Relaxed structures from a DFT study of these cases:
- an N vacancy with added S near the interface of Si3N4 on Si(001)
- an N vacancy near the interface of Si3N4 on Si(001)

They can include metastable forms and reference structures, such as a clean host or a free molecule. Learned potentials proposed many of the starting structures, and made any amorphous part.

A periodic cell (H18N71Si163, charge +1), relaxed in HSE06:
252
Lattice="11.5491 0 0 0 11.5491 0 0.5542 0.4135 28.1478" pbc="T T T"
N 6.83 3.501 0.042
Si 6.546 8.921 0.05
N 11.378 4.993 0.083
N 6.549 10.607 0.138
H 0.044 5.973 0.22
N 4.02 3.952 0.459
N 4.152 0.205 0.572
Si 9.7 0.43 0.812
Si 9.913 4.521 0.987
Si 9.706 8.434 0.982
Si 2.466 3.475 1.142
Si 5.613 3.794 1.22
Si 2.549 11.521 1.25
Si 2.814 7.731 1.355
Si 5.637 11.399 1.417
Si 5.203 7.826 1.574
Si 9.96 2.349 2.225
Si 2.117 5.668 2.347
Si 9.766 6.365 2.377
Si 5.88 5.799 2.518
Si 9.623 10.187 2.485
Si 5.977 1.913 2.581
Si 2.169 9.648 2.597
Si 2.27 1.817 2.705
Si 5.714 9.677 2.944
Si 8.027 2.168 3.725
Si 0.183 6.064 3.703
Si 0.203 2.158 3.788
Si 7.871 6.053 3.777
Si 0.099 9.897 3.77
Si 3.96 5.782 3.89
Si 7.823 9.857 3.963
Si 4.143 1.944 4.065
Si 3.842 9.751 4.238
Si 0.19 4.122 5.109
Si 7.933 4.088 5.119
Si 0.173 7.941 5.137
Si 0.171 0.24 5.195
Si 7.898 0.284 5.228
Si 7.858 7.895 5.243
Si 4.052 3.945 5.308
Si 3.954 7.712 5.322
Si 4.01 0.142 5.506
Si 9.838 4.082 6.512
Si 9.82 7.884 6.548
Si 9.818 0.207 6.599
Si 2.069 4.056 6.566
Si 6.028 4.058 6.563
Si 2.026 7.871 6.612
Si 5.937 7.861 6.6
Si 2.017 0.23 6.694
Si 6.023 0.214 6.69
Si 9.83 2.181 7.912
Si 9.831 5.976 7.926
Si 9.823 9.797 7.942
Si 2.053 2.184 7.99
Si 5.995 2.179 7.982
Si 2.064 5.961 7.96
Si 5.982 5.961 7.963
Si 2.078 9.794 7.972
Si 5.988 9.782 7.972
Si 4.028 2.196 9.294
Si 7.934 2.196 9.311
Si 11.7 2.19 9.35
Si 4.021 5.998 9.285
Si 7.913 5.988 9.302
Si 11.723 5.97 9.335
Si 4.034 9.812 9.298
Si 7.908 9.777 9.33
Si 11.73 9.784 9.349
Si 4.039 0.224 10.586
Si 7.921 0.227 10.585
Si 11.736 0.216 10.622
Si 4.023 4.116 10.68
Si 7.917 4.117 10.708
Si 11.735 4.104 10.74
Si 4.036 7.893 10.695
Si 7.913 7.86 10.727
Si 11.748 7.859 10.742
Si 2.128 0.257 11.948
Si 5.983 0.275 11.897
Si 9.819 0.18 11.96
Si 5.953 4.149 12.027
Si 2.131 4.125 12.089
Si 9.826 4.128 12.1
Si 9.829 7.84 12.116
Si 2.137 7.884 12.116
Si 5.961 7.879 12.071
Si 6.037 9.917 13.24
Si 9.824 2.112 13.267
Si 2.16 2.152 13.349
Si 5.913 2.185 13.275
Si 2.106 9.914 13.322
Si 9.836 9.825 13.356
Si 5.935 5.984 13.542
Si 2.182 5.981 13.585
Si 9.852 5.981 13.607
Si 7.864 2.087 14.516
Si 4.111 10.059 14.513
Si 11.739 2.074 14.597
Si 4.067 2.266 14.745
Si 7.906 9.832 14.681
Si 11.744 9.906 14.726
Si 7.857 5.919 14.925
Si 11.827 5.982 14.998
Si 4.08 5.984 15.079
Si 7.854 0.258 15.94
Si 4.2 8.274 15.931
Si 4.068 0.324 16.021
Si 11.642 0.277 16.099
Si 7.863 3.806 16.065
Si 11.766 3.835 16.109
Si 7.817 7.958 16.154
Si 0.446 8.085 16.21
Si 4.053 3.899 16.515
Si 9.789 3.228 17.25
Si 9.883 8.384 17.192
Si 2.107 0.409 17.307
Si 9.65 0.79 17.338
Si 2.517 8.848 17.406
H 9.74 9.866 17.433
Si 6.012 11.759 17.369
Si 5.937 8.58 17.482
Si 1.95 3.25 17.62
Si 6.174 3.274 17.651
N 6.058 10.191 18.173
N 2.338 10.412 18.271
N 6.231 1.602 18.45
H 11.685 6.969 18.538
N 2.83 7.53 18.502
N 9.762 4.007 18.85
H 6.348 6.661 18.75
N 5.681 7.429 18.77
H 6.731 10.169 18.939
N 1.365 4.242 19.021
N 6.652 4.357 18.979
N 11.503 11.187 19.248
Si 1.317 7.351 19.318
N 4.006 5.152 19.417
Si 4.176 6.889 19.409
Si 9.486 8.279 19.515
Si 9.79 11.231 19.502
Si 8.22 4.027 19.708
Si 11.298 3.997 19.73
Si 1.373 10.373 19.733
N 8.941 9.791 20.031
Si 6.378 1.723 20.21
Si 5.352 4.359 20.203
Si 2.447 4.923 20.222
N 1.343 8.78 20.326
N 11.709 2.516 20.544
Si 11.681 0.813 20.569
N 7.813 2.581 20.627
N 1.64 6.378 20.644
N 5.111 2.765 20.746
H 6.206 8.78 20.907
H 3.996 10.362 20.905
N 10.055 0.432 21.025
N 9.198 7.544 21.006
N 4.01 7.256 21.146
N 1.547 11.475 21.094
N 10.986 4.871 21.241
N 8.392 4.956 21.154
Si 2.385 7.793 21.391
N 5.987 0.589 21.498
H 9.492 1.151 21.457
N 5.709 5.228 21.644
H 6.488 5.869 21.636
Si 8.407 9.131 21.63
N 6.689 9.298 21.639
Si 9.639 5.978 21.749
N 3.022 4.439 21.791
N 4.012 10.43 21.923
Si 11.198 3.302 21.999
Si 8.26 3.508 22.045
Si 4.911 1.82 22.188
Si 4.198 5.8 22.191
Si 5.727 10.597 22.287
N 3.215 1.608 22.395
Si 2.706 11.506 22.375
N 9.727 2.721 22.474
H 11.494 8.714 22.486
Si 2.508 3.126 22.815
H 11.023 11.361 22.874
N 11.241 7.874 22.994
N 2.291 8.166 22.994
N 0.818 2.951 23.155
N 8.979 9.455 23.241
N 9.317 6.301 23.468
N 5.455 2.01 23.846
N 7.934 3.74 23.758
N 8.222 0.889 23.907
N 4.183 5.982 23.907
Si 1.073 7.419 23.88
Si 9.804 7.987 23.869
N 2.155 10.866 23.916
N 10.903 11.428 23.88
Si 9.068 2.375 23.992
N 1.365 5.784 24.045
N 6.062 10.785 24.001
Si 9.235 11.026 24.221
H 4.393 7.88 24.251
Si 2.642 9.235 24.288
N 3.068 3.534 24.36
Si 6.584 0.841 24.477
Si 8.364 5.249 24.523
H 0.594 5.268 24.459
Si 2.813 5.206 24.744
N 4.268 8.803 24.656
Si 11.992 2.728 24.814
Si 0.811 11.521 24.838
N 7.036 6.265 24.893
Si 5.466 5.645 25.004
N 10.292 2.479 25.099
Si 4.448 2.782 25.072
N 1.371 8.414 25.271
Si 5.532 9.735 25.281
N 1.282 1.483 25.554
N 10.093 8.356 25.568
N 5.198 4.146 25.773
N 11.955 4.09 25.853
N 8.8 10.784 25.881
N 9.098 4.818 26.044
N 6.57 0.969 26.208
N 11.912 10.68 26.196
N 3.917 1.714 26.317
Si 10.333 3.697 26.272
N 6.97 8.805 26.289
Si 11.663 9.008 26.273
Si 8.808 9.176 26.377
N 2.791 5.346 26.48
Si 6.758 7.044 26.452
N 4.739 10.55 26.518
N 5.171 6.518 26.55
Si 5.025 0.605 27.004
Si 2.3 1.708 26.958
H 4.008 10.022 26.973
Si 1.403 4.562 27.142
Si 4.418 5.066 27.063
Si 7.997 11.899 27.053
H 10.355 3.233 27.661
Si 8.562 5.04 27.703
N 7.774 6.544 27.695
N 9.037 1.3 27.898
N 2.054 3.183 27.931
Si 12 11.043 27.867
N 11.595 9.205 28.041
N 2.029 11.881 28.018
H 7.719 2.947 28.142
H 8.353 7.275 28.095
H 3.004 8.335 28.069
N 8.826 8.955 28.079

A periodic cell (H18N71Si163, net moment 1 μB), relaxed in HSE06:
252
Lattice="11.5491 0 0 0 11.5491 0 0.5542 0.4135 28.1478" pbc="T T T"
N 6.867 3.513 0.034
Si 6.564 8.925 0.029
N 11.414 4.983 0.083
N 6.559 10.613 0.121
H 0.091 5.959 0.223
N 4.045 3.928 0.462
N 4.162 0.207 0.569
Si 9.712 0.435 0.801
Si 9.934 4.526 0.968
Si 9.716 8.452 0.97
Si 2.487 3.453 1.133
Si 5.644 3.791 1.212
Si 2.554 11.513 1.234
Si 2.82 7.723 1.347
Si 5.648 11.397 1.407
Si 5.213 7.826 1.554
Si 9.964 2.354 2.216
Si 2.127 5.657 2.342
Si 9.773 6.37 2.362
Si 5.886 5.801 2.51
Si 9.627 10.193 2.483
Si 5.988 1.91 2.574
Si 2.168 9.641 2.585
Si 2.267 1.805 2.7
Si 5.716 9.672 2.933
Si 8.031 2.168 3.724
Si 0.184 6.059 3.698
Si 0.2 2.156 3.785
Si 7.876 6.054 3.769
Si 0.098 9.891 3.768
Si 3.964 5.779 3.886
Si 7.823 9.856 3.958
Si 4.143 1.943 4.054
Si 3.841 9.747 4.226
Si 0.174 4.12 5.112
Si 7.923 4.089 5.119
Si 0.161 7.934 5.141
Si 0.159 0.237 5.191
Si 7.888 0.283 5.225
Si 7.849 7.893 5.242
Si 4.041 3.941 5.305
Si 3.945 7.71 5.318
Si 3.998 0.14 5.494
Si 9.819 4.081 6.523
Si 9.804 0.205 6.598
Si 2.054 4.053 6.566
Si 6.013 4.054 6.566
Si 2.014 7.866 6.613
Si 5.924 7.858 6.601
Si 9.803 7.879 6.557
Si 2.003 0.226 6.686
Si 6.005 0.212 6.681
Si 9.8 2.174 7.92
Si 9.797 5.975 7.948
Si 9.798 9.799 7.947
Si 2.026 2.177 7.987
Si 5.966 2.171 7.983
Si 2.041 5.957 7.965
Si 5.956 5.958 7.968
Si 2.056 9.794 7.97
Si 5.96 9.785 7.968
Si 3.994 2.184 9.296
Si 7.896 2.181 9.32
Si 3.995 5.992 9.294
Si 7.87 5.988 9.33
Si 11.699 5.969 9.346
Si 4.007 9.812 9.301
Si 7.874 9.789 9.329
Si 11.706 9.784 9.349
Si 11.674 2.183 9.352
Si 3.999 0.219 10.601
Si 7.873 0.222 10.615
Si 11.702 0.211 10.632
Si 3.982 4.101 10.683
Si 7.861 4.093 10.722
Si 11.7 4.094 10.746
Si 3.998 7.894 10.7
Si 7.854 7.888 10.733
Si 11.713 7.865 10.748
Si 5.927 0.266 11.935
Si 2.088 0.247 11.967
Si 9.785 11.715 11.975
Si 2.095 4.12 12.1
Si 5.893 4.114 12.051
Si 9.78 4.108 12.094
Si 2.103 7.895 12.126
Si 5.903 7.913 12.096
Si 9.774 7.858 12.099
Si 9.798 2.098 13.282
Si 5.847 2.158 13.341
Si 5.927 9.94 13.323
Si 2.131 2.147 13.365
Si 9.782 9.818 13.381
Si 2.05 9.914 13.36
Si 5.894 5.984 13.509
Si 2.128 5.988 13.583
Si 9.765 5.986 13.554
Si 7.836 2.046 14.531
Si 11.721 2.067 14.618
Si 3.99 10.136 14.646
Si 7.837 9.787 14.692
Si 3.986 2.239 14.836
Si 11.693 9.859 14.76
Si 7.795 5.894 14.906
Si 11.715 6.018 14.921
Si 4.06 6.038 15.038
Si 7.799 11.761 15.945
Si 11.674 3.909 16.029
Si 4.1 8.284 15.977
Si 11.606 0.256 16.099
Si 7.866 3.778 16.06
Si 7.748 7.906 16.147
Si 11.821 8.016 16.24
Si 3.872 0.379 16.272
Si 4.077 3.998 16.468
H 9.591 9.813 17.171
Si 9.635 0.702 17.325
Si 9.796 3.177 17.261
Si 9.727 8.316 17.301
Si 2.336 8.655 17.418
Si 5.96 11.739 17.394
Si 1.92 3.719 17.485
Si 5.881 8.566 17.471
Si 6.183 3.257 17.64
Si 1.808 0.282 17.673
N 6.053 10.167 18.18
N 2.078 10.18 18.298
N 6.26 1.59 18.447
N 2.748 7.393 18.556
N 5.627 7.395 18.731
N 9.805 4.006 18.842
H 6.374 6.714 18.817
N 1.35 4.569 18.934
H 11.57 7.151 18.911
H 6.802 10.132 18.88
N 6.665 4.344 18.955
N 4.034 5.083 19.439
Si 4.169 6.821 19.41
Si 9.876 11.094 19.439
N 11.107 9.851 19.458
Si 1.343 7.277 19.562
Si 9.818 8.653 19.612
Si 8.243 4.056 19.666
Si 11.346 4.184 19.7
Si 1.224 10.089 19.823
Si 0.654 1.141 20.084
N 8.706 9.98 20.096
Si 6.425 1.687 20.208
Si 5.388 4.29 20.197
Si 2.492 4.879 20.269
N 10.553 0.713 20.435
N 0.484 2.793 20.528
N 7.842 2.606 20.599
N 1.603 8.671 20.577
H 9.965 1.503 20.678
N 5.126 2.695 20.718
N 1.753 6.293 20.851
H 4.006 10.216 20.901
N 1.572 11.439 20.906
N 9.328 7.705 20.995
H 6.134 8.642 21.05
N 8.427 5.017 21.089
N 10.99 4.975 21.23
N 4.156 7.148 21.185
N 6.014 0.538 21.49
Si 2.578 7.69 21.549
H 6.54 5.783 21.605
Si 8.359 9.154 21.603
N 5.803 5.094 21.665
Si 9.647 6.095 21.685
N 3.117 4.333 21.801
N 6.635 9.179 21.755
N 4.017 10.367 21.909
Si 11.28 3.392 21.97
Si 8.331 3.555 21.983
Si 4.912 1.76 22.157
Si 4.299 5.679 22.205
Si 5.729 10.548 22.293
Si 2.678 11.426 22.279
N 3.203 1.53 22.363
N 9.807 2.724 22.358
H 11.616 8.7 22.472
Si 2.538 3.061 22.819
H 11.042 11.503 22.808
N 11.33 7.924 23.056
N 2.432 8.055 23.136
N 0.849 2.978 23.157
N 8.986 9.494 23.226
N 9.323 6.368 23.418
N 8.03 3.765 23.692
N 5.464 1.998 23.815
Si 9.839 8.044 23.828
N 10.909 11.478 23.818
N 8.245 0.905 23.859
Si 9.136 2.37 23.886
N 4.237 5.909 23.909
Si 1.125 7.398 23.948
N 2.128 10.808 23.851
N 6.078 10.791 24.004
N 1.386 5.755 24.083
Si 9.246 11.037 24.179
H 4.451 7.898 24.256
Si 2.685 9.216 24.345
Si 6.61 0.849 24.446
N 3.09 3.486 24.366
H 0.623 5.235 24.501
Si 8.418 5.28 24.472
Si 2.848 5.163 24.736
N 4.318 8.794 24.714
Si 12.018 2.718 24.801
Si 0.811 11.509 24.785
N 7.066 6.25 24.883
N 10.314 2.488 25.043
Si 5.512 5.601 25.01
Si 4.479 2.755 25.062
N 1.413 8.402 25.342
Si 5.581 9.742 25.29
N 1.308 1.46 25.523
N 10.109 8.37 25.553
N 5.241 4.104 25.781
N 11.975 4.056 25.869
N 8.815 10.803 25.854
N 9.133 4.838 26.008
N 6.591 0.979 26.187
Si 10.339 3.687 26.234
N 11.896 10.691 26.158
N 3.938 1.692 26.306
N 6.996 8.805 26.28
Si 11.668 9.015 26.267
Si 6.789 7.037 26.434
Si 8.83 9.193 26.353
N 2.829 5.308 26.475
N 4.778 10.545 26.531
N 5.213 6.48 26.554
Si 2.319 1.69 26.931
Si 5.054 0.603 26.999
H 4.062 10.006 26.994
Si 8.013 11.908 27.031
Si 1.432 4.541 27.14
Si 4.452 5.031 27.06
H 10.309 3.216 27.62
Si 8.598 5.05 27.671
N 7.811 6.553 27.681
Si 12.002 11.055 27.833
N 9.044 1.3 27.895
N 2.078 3.158 27.926
N 11.603 9.231 28.033
N 2.04 11.867 27.996
H 7.752 2.958 28.128
H 8.399 7.287 28.063
H 2.997 8.326 28.065
N 8.845 8.974 28.062

A periodic cell (H18N71Si163, charge -1), relaxed in HSE06:
252
Lattice="11.5491 0 0 0 11.5491 0 0.5542 0.4135 28.1478" pbc="T T T"
N 6.861 3.515 0.033
Si 6.558 8.925 0.022
N 11.408 4.984 0.082
N 6.555 10.614 0.119
H 0.079 5.963 0.214
N 4.037 3.93 0.456
N 4.157 0.211 0.565
Si 9.706 0.435 0.798
Si 9.927 4.529 0.966
Si 9.711 8.452 0.965
Si 2.481 3.455 1.129
Si 5.636 3.794 1.208
Si 2.549 11.516 1.23
Si 2.817 7.726 1.349
Si 5.644 11.399 1.401
Si 5.21 7.828 1.552
Si 9.96 2.355 2.215
Si 2.124 5.659 2.343
Si 9.77 6.371 2.362
Si 5.882 5.802 2.509
Si 9.624 10.193 2.481
Si 5.984 1.912 2.572
Si 2.167 9.645 2.587
Si 2.265 1.808 2.698
Si 5.714 9.676 2.93
Si 8.027 2.169 3.725
Si 0.182 6.061 3.699
Si 0.197 2.158 3.785
Si 7.873 6.054 3.769
Si 0.096 9.892 3.769
Si 3.962 5.781 3.888
Si 7.821 9.857 3.958
Si 4.14 1.944 4.056
Si 3.842 9.75 4.227
Si 0.176 4.121 5.114
Si 7.924 4.09 5.122
Si 0.162 7.936 5.142
Si 0.16 0.238 5.193
Si 7.889 0.284 5.228
Si 7.849 7.894 5.242
Si 4.043 3.943 5.309
Si 3.946 7.713 5.32
Si 4 0.142 5.498
Si 9.822 4.082 6.526
Si 9.806 0.206 6.603
Si 2.057 4.054 6.571
Si 6.015 4.057 6.572
Si 2.017 7.867 6.617
Si 5.926 7.86 6.603
Si 9.805 7.88 6.559
Si 2.006 0.227 6.691
Si 6.008 0.213 6.688
Si 9.806 2.176 7.925
Si 2.031 2.178 7.993
Si 5.972 2.173 7.99
Si 2.047 5.959 7.971
Si 5.962 5.962 7.974
Si 9.805 5.976 7.951
Si 2.061 9.794 7.976
Si 5.967 9.784 7.976
Si 9.804 9.798 7.951
Si 4.001 2.187 9.304
Si 7.905 2.186 9.328
Si 4.001 5.995 9.303
Si 7.88 5.992 9.335
Si 4.013 9.812 9.309
Si 7.883 9.784 9.337
Si 11.68 2.185 9.36
Si 11.705 5.971 9.354
Si 11.712 9.783 9.357
Si 4.008 0.22 10.607
Si 7.885 0.22 10.616
Si 11.712 0.211 10.638
Si 3.99 4.104 10.692
Si 7.87 4.102 10.73
Si 4.007 7.895 10.712
Si 7.873 7.884 10.75
Si 11.71 4.097 10.755
Si 11.724 7.866 10.761
Si 5.942 0.263 11.934
Si 2.097 0.249 11.975
Si 9.795 11.718 11.98
Si 2.104 4.121 12.113
Si 5.903 4.116 12.061
Si 9.789 4.12 12.104
Si 2.113 7.896 12.143
Si 5.918 7.902 12.106
Si 9.795 7.86 12.127
Si 9.803 2.105 13.279
Si 5.858 2.152 13.341
Si 5.951 9.934 13.319
Si 2.141 2.145 13.375
Si 9.81 9.831 13.402
Si 2.074 9.92 13.374
Si 5.89 5.979 13.534
Si 2.14 5.989 13.601
Si 9.796 5.984 13.587
Si 7.846 2.046 14.535
Si 11.718 2.086 14.614
Si 4.028 10.14 14.642
Si 7.856 9.798 14.7
Si 4.007 2.217 14.836
Si 11.722 9.893 14.79
Si 7.806 5.89 14.913
Si 11.749 6.009 14.971
Si 4.056 6.016 15.079
Si 4.101 8.292 15.978
Si 7.817 11.77 15.965
Si 11.627 0.302 16.124
Si 7.877 3.775 16.067
Si 11.747 3.885 16.074
Si 7.759 7.908 16.144
Si 3.854 0.358 16.274
Si 11.852 8.045 16.256
Si 4.029 3.948 16.497
H 9.588 9.816 17.177
Si 9.654 0.716 17.349
Si 9.818 3.187 17.255
Si 9.741 8.32 17.293
Si 2.362 8.762 17.437
Si 5.953 11.741 17.377
Si 5.888 8.57 17.467
Si 6.171 3.256 17.63
Si 1.929 3.361 17.576
Si 1.771 0.484 17.746
N 6.062 10.171 18.169
N 2.081 10.29 18.308
N 6.255 1.588 18.444
N 2.775 7.449 18.54
N 5.644 7.407 18.738
N 9.802 4.013 18.84
H 6.383 6.717 18.813
N 6.666 4.343 18.95
N 1.368 4.474 18.933
H 11.59 7.151 18.86
H 6.82 10.138 18.86
N 4.04 5.104 19.431
Si 4.174 6.841 19.401
Si 1.355 7.308 19.518
N 11.09 9.846 19.468
Si 9.857 11.09 19.475
Si 9.812 8.645 19.605
Si 8.244 4.053 19.662
Si 11.355 4.155 19.697
Si 1.212 10.132 19.814
Si 0.556 1.082 20.109
N 8.674 9.951 20.075
Si 6.413 1.692 20.198
Si 5.386 4.299 20.186
Si 2.486 4.88 20.23
N 11.95 2.741 20.534
N 1.598 8.691 20.549
N 10.47 0.633 20.588
N 7.827 2.609 20.604
N 5.115 2.704 20.713
H 9.888 1.423 20.844
N 1.75 6.306 20.799
H 3.975 10.204 20.918
N 9.321 7.697 20.995
H 6.118 8.652 21.044
N 1.534 11.434 20.962
N 8.418 5.018 21.09
N 10.989 4.968 21.228
N 4.147 7.161 21.183
N 6.001 0.544 21.486
Si 2.561 7.7 21.521
H 6.521 5.794 21.602
Si 8.343 9.145 21.59
N 5.791 5.098 21.664
Si 9.647 6.086 21.676
N 3.094 4.346 21.787
N 6.618 9.179 21.757
N 4.003 10.375 21.922
Si 11.253 3.383 21.965
Si 8.305 3.562 21.986
Si 4.898 1.766 22.148
Si 4.28 5.685 22.188
Si 5.715 10.554 22.286
Si 2.659 11.434 22.288
N 3.194 1.538 22.367
N 9.777 2.74 22.379
H 11.6 8.69 22.44
Si 2.52 3.071 22.802
H 11.026 11.512 22.805
N 11.319 7.932 23.048
N 2.417 8.064 23.116
N 0.831 2.982 23.156
N 8.97 9.495 23.221
N 9.317 6.367 23.416
N 7.999 3.772 23.703
N 5.452 2.001 23.812
Si 9.827 8.046 23.815
N 10.899 11.477 23.818
N 8.232 0.909 23.865
Si 9.111 2.381 23.897
N 4.225 5.913 23.9
Si 1.115 7.405 23.932
N 2.129 10.816 23.872
N 6.066 10.794 24.002
N 1.376 5.763 24.075
H 4.442 7.901 24.246
Si 9.236 11.039 24.171
Si 2.675 9.218 24.332
Si 6.596 0.851 24.442
N 3.075 3.491 24.355
H 0.608 5.238 24.474
Si 8.406 5.287 24.468
Si 2.837 5.167 24.725
N 4.306 8.791 24.713
Si 12.002 2.72 24.795
Si 0.8 11.51 24.785
N 7.054 6.258 24.881
N 10.297 2.492 25.05
Si 5.499 5.606 25
Si 4.464 2.759 25.05
N 1.404 8.402 25.333
Si 5.566 9.745 25.283
N 1.289 1.465 25.527
N 10.101 8.371 25.546
N 5.229 4.107 25.773
N 11.963 4.06 25.866
N 8.806 10.803 25.851
N 9.123 4.848 26.008
N 6.581 0.981 26.186
Si 10.329 3.695 26.233
N 11.885 10.691 26.158
N 3.926 1.697 26.301
N 6.987 8.806 26.281
Si 11.66 9.014 26.258
Si 8.823 9.194 26.347
Si 6.776 7.038 26.431
N 2.819 5.309 26.468
N 4.771 10.547 26.531
N 5.201 6.482 26.55
Si 2.308 1.692 26.927
Si 5.043 0.607 26.992
H 4.044 10.012 26.983
Si 8.005 11.908 27.025
Si 1.423 4.544 27.134
Si 4.442 5.032 27.051
H 10.297 3.228 27.622
Si 8.588 5.055 27.669
N 7.795 6.555 27.683
Si 11.996 11.052 27.83
N 9.036 1.3 27.895
N 2.068 3.161 27.924
N 11.599 9.227 28.029
N 2.033 11.869 27.995
H 7.745 2.96 28.125
H 8.387 7.29 28.058
H 2.993 8.328 28.068
N 8.84 8.973 28.057
